Relaxed structures from a DFT study of an interstitial O2 molecule in amorphous In-Zn oxide (In:Zn = 1:2)

They can include metastable forms and reference structures, such as a clean host or a free molecule. Learned potentials proposed many of the starting structures, and made any amorphous part.

A periodic cell (In24O86Zn48, charge -2), relaxed in HSE06:
158
Lattice="12.4378 0 0 0 12.4378 0 0 0 12.4378" pbc="T T T"
In 0.028 12.335 0.075
O 2.112 0.565 0.228
O 12.174 2.115 0.276
In 11.406 8.509 0.342
In 1.837 2.715 0.665
O 4.526 10.878 0.734
O 6.326 0.994 0.797
Zn 8.211 1.653 0.916
O 9.834 0.57 1.101
Zn 10.354 5.351 1.113
O 7.499 10.161 1.065
O 1.536 5.037 1.347
O 8.437 4.781 1.444
O 10.289 10.064 1.398
Zn 6.285 11.589 1.436
O 10.031 7.254 1.515
O 3.771 3.029 1.628
Zn 5.835 3.038 1.582
Zn 2.947 11.886 1.551
Zn 7.041 6.112 1.744
Zn 2.04 8.203 1.709
In 3.633 5.264 1.978
O 4.02 7.572 2.014
Zn 11.473 2.188 2.086
O 0.17 8.284 2.098
O 0.053 11.891 2.119
Zn 4.169 9.614 2.221
O 2.283 10.13 2.25
O 11.055 4.101 2.387
O 5.65 4.929 2.354
In 8.658 9.152 2.486
O 7.611 2.432 2.594
Zn 10.514 11.776 2.559
O 1.164 2.481 2.714
Zn 0.408 10.108 2.843
O 7.181 7.636 2.956
In 9.046 3.821 3.24
Zn 11.191 7.469 3.198
O 3.072 0.38 3.314
In 0.63 4.625 3.256
O 6.033 12.127 3.319
Zn 0.999 0.571 3.398
O 10.959 1.115 3.576
O 9.074 11.022 3.581
In 3.256 2.531 3.668
O 2.766 4.729 3.842
Zn 5.406 7.844 3.758
Zn 6.552 1.506 3.948
O 4.707 9.662 4.067
O 12.153 6.24 4.242
O 9.669 8.129 4.158
Zn 6.021 4.743 4.314
Zn 4.427 11.71 4.262
O 5.259 2.894 4.382
O 7.975 5.114 4.5
Zn 7.305 11.299 4.527
O 11.966 9.848 4.598
Zn 8.149 7.069 4.783
Zn 9.45 0.905 4.889
O 9.664 2.898 5.009
O 5.225 6.411 5.041
O 2.561 7.756 5.105
Zn 11.715 2.099 5.215
O 0.252 3.809 5.173
In 9.879 9.933 5.248
O 0.733 0.531 5.284
O 7.596 0.65 5.335
Zn 3.275 5.997 5.31
O 7.711 9.627 5.285
Zn 0.823 8.537 5.402
O 2.962 2.17 5.766
In 3.647 9.362 5.936
Zn 12.322 11.367 5.914
O 10.319 11.941 6.003
Zn 2.461 0.237 6.095
Zn 8.372 3.979 6.119
In 11.732 5.564 6.16
O 1.685 10.258 6.204
O 4.135 11.612 6.186
Zn 4.72 3.089 6.345
In 1.64 3.478 6.736
O 6.326 4.353 6.766
O 3.409 4.734 6.849
O 7.811 7.087 6.777
O 12.404 7.523 6.832
Zn 5.972 6.335 6.899
O 5.383 8.954 7.035
O 9.991 4.889 7.122
Zn 7.339 0.937 7.247
O 11.95 2.234 7.196
In 7.476 9.186 7.231
O 9.796 9.493 7.354
O 5.484 1.657 7.536
O 8.367 2.647 7.596
O 0.645 5.106 7.667
O 7.779 11.552 7.925
O 2.793 8.511 8.048
O 12.149 11.433 7.995
In 9.918 11.647 8.044
Zn 11.289 8.438 8.062
In 4.463 0.009 8.225
In 10.327 3.026 8.205
Zn 8.811 6.101 8.175
Zn 1.397 7.032 8.173
O 2.346 12.359 8.163
In 1.666 10.317 8.31
In 0.359 0.939 8.574
In 6.606 3.466 8.65
O 1.714 2.615 8.703
Zn 3.739 5.417 8.67
O 5.261 6.664 8.753
In 4.646 8.708 8.945
O 10.178 7.154 9.094
O 10.302 1.086 9.162
O 7.393 8.829 9.331
O 0.294 9.054 9.341
O 5.159 10.87 9.423
Zn 0.862 4.258 9.487
O 4.659 3.894 9.568
O 7.667 5.125 9.572
Zn 7.108 10.892 9.641
O 2.103 5.943 9.681
Zn 9.317 8.809 9.722
O 7.109 1.809 9.776
Zn 3.17 2.67 9.95
O 11.371 3.944 9.906
O 9.915 10.702 9.975
Zn 11.838 10.731 10.112
Zn 6.596 7.021 10.21
O 4.068 0.962 10.327
O 0.475 0.056 10.45
Zn 8.814 1.028 10.409
Zn 11.051 5.997 10.377
O 2.662 10.442 10.385
Zn 2.448 12.338 10.797
O 5.105 8.508 10.986
Zn 1.404 9.089 11.071
O 7.63 11.975 11.145
In 5.922 1.239 11.281
O 2.019 3.681 11.275
Zn 4.442 10.345 11.309
Zn 4.827 4.491 11.367
Zn 10.946 2.865 11.459
In 7.989 4.407 11.641
O 12.266 6.83 11.64
O 9.548 8.685 11.633
O 9.781 5.468 11.707
O 9.052 2.562 11.771
In 1.729 5.908 11.799
O 12.433 10.197 11.953
O 6.178 3.374 12.059
O 7.005 6.415 12.068
O 10.272 0.066 12.248
O 2.335 7.929 12.243
In 9.031 10.695 12.153
O 3.864 5.701 12.338
Zn 8.774 7.13 12.325
Zn 4.317 7.584 12.419

A periodic cell (In24O84Zn48), relaxed in r2SCAN:
156
Lattice="12.4378 0 0 0 12.4378 0 0 0 12.4378" pbc="T T T"
In 12.357 12.29 0.141
In 11.482 8.265 0.171
O 2.066 0.504 0.295
O 12.2 2.058 0.305
O 10.2 12.081 0.31
O 6.725 0.729 0.74
In 1.857 2.668 0.724
O 4.558 10.813 0.752
O 7.635 10.015 0.962
Zn 10.283 5.35 1.074
Zn 8.47 1.488 1.179
O 1.548 5.025 1.411
Zn 6.351 11.42 1.407
O 8.454 4.694 1.452
O 9.939 7.374 1.47
Zn 3.02 11.865 1.556
O 3.749 2.966 1.733
Zn 5.81 3.077 1.711
Zn 7.006 5.97 1.688
Zn 1.979 8.199 1.719
In 3.618 5.264 2.05
O 3.937 7.563 2.041
O 0.066 8.313 2.042
Zn 11.539 2.311 2.113
O 2.224 10.139 2.221
Zn 4.122 9.59 2.26
Zn 10.296 11.893 2.253
O 12.297 11.908 2.262
O 11.101 4.25 2.432
O 5.611 4.926 2.48
In 8.517 8.851 2.475
O 7.427 2.461 2.63
O 9.935 1.365 2.657
O 1.048 2.432 2.766
Zn 0.393 10.121 2.886
O 7.086 7.443 2.999
In 9.086 3.637 3.197
Zn 11.183 7.367 3.151
O 9.272 10.686 3.25
In 0.652 4.676 3.324
O 6.05 12.016 3.264
O 3.092 0.326 3.35
Zn 1.091 0.489 3.369
In 3.235 2.496 3.774
Zn 5.308 7.758 3.787
Zn 6.464 1.421 3.917
O 2.761 4.675 3.927
O 4.689 9.615 4.085
O 9.659 7.916 4.155
O 12.316 6.406 4.338
Zn 4.485 11.665 4.316
Zn 6.04 4.639 4.419
Zn 7.392 11.239 4.402
O 5.225 2.798 4.496
O 8.039 4.911 4.519
O 12.044 9.694 4.622
Zn 9.527 0.874 4.721
Zn 8.146 6.858 4.781
O 9.939 2.757 4.992
O 5.222 6.335 5.072
O 2.596 7.697 5.133
O 7.786 9.591 5.134
In 9.953 9.797 5.129
O 0.559 0.576 5.196
O 7.673 0.585 5.182
O 0.265 3.876 5.238
Zn 0.767 8.2 5.211
Zn 11.791 2.137 5.363
Zn 3.294 5.93 5.395
O 10.326 11.873 5.785
O 2.907 2.051 5.86
Zn 12.338 11.298 5.866
In 3.618 9.353 5.964
Zn 2.39 0.109 6.112
Zn 8.447 3.884 6.11
In 11.755 5.58 6.244
O 1.768 10.481 6.178
O 4.222 11.636 6.228
Zn 4.704 3.02 6.428
O 6.329 4.335 6.735
O 7.823 7.042 6.729
In 1.641 3.436 6.837
O 3.433 4.643 6.909
Zn 5.96 6.337 6.907
O 0.026 7.527 6.901
O 5.415 8.868 6.98
Zn 7.348 0.875 7.068
O 9.987 4.838 7.129
In 7.507 9.156 7.112
O 12.041 2.265 7.299
O 9.829 9.462 7.262
O 8.377 2.549 7.53
O 5.597 1.643 7.661
O 7.795 11.509 7.748
O 0.655 5.092 7.763
O 12.124 11.441 7.936
In 9.931 11.615 7.92
O 2.799 8.548 8.032
Zn 8.804 6.094 8.149
Zn 11.31 8.465 8.072
In 10.327 2.985 8.227
Zn 1.439 7.024 8.23
O 2.335 12.365 8.235
In 4.452 0.009 8.252
In 1.649 10.325 8.316
In 6.635 3.489 8.616
In 0.371 0.913 8.67
Zn 3.748 5.362 8.719
O 5.248 6.622 8.744
O 1.76 2.584 8.822
In 4.693 8.678 8.929
O 10.324 1.028 9.141
O 10.204 7.128 9.073
O 7.398 8.816 9.257
O 0.288 9.075 9.4
O 5.144 10.818 9.397
Zn 7.083 10.853 9.443
O 7.685 5.182 9.543
O 4.709 3.879 9.633
Zn 0.899 4.234 9.557
O 2.153 5.942 9.722
Zn 9.297 8.74 9.688
O 11.374 3.893 9.926
O 9.884 10.647 9.878
Zn 3.237 2.642 10.041
O 7.39 2.349 10.158
Zn 6.578 6.857 10.19
Zn 11.786 10.701 10.162
Zn 10.986 5.866 10.31
O 4.166 0.936 10.408
Zn 8.91 1.118 10.441
O 2.674 10.467 10.434
O 0.439 12.396 10.52
O 7.612 12.07 10.833
Zn 2.465 12.344 10.873
O 5.108 8.473 10.999
Zn 1.438 9.166 11.122
In 6.055 1.264 11.337
O 2.03 3.653 11.332
Zn 4.472 10.325 11.3
Zn 4.876 4.498 11.428
Zn 11.041 2.888 11.511
In 7.992 4.158 11.614
O 9.683 5.444 11.674
O 12.212 6.557 11.657
O 9.588 8.698 11.653
In 1.764 5.841 11.831
In 8.904 10.739 11.886
O 9.255 2.405 12.028
O 12.334 10.11 12.039
O 6.948 6.303 12.075
O 6.099 3.314 12.241
Zn 8.672 7.119 12.182
O 2.258 7.899 12.257
O 3.881 5.69 12.397
Zn 4.281 7.586 12.43
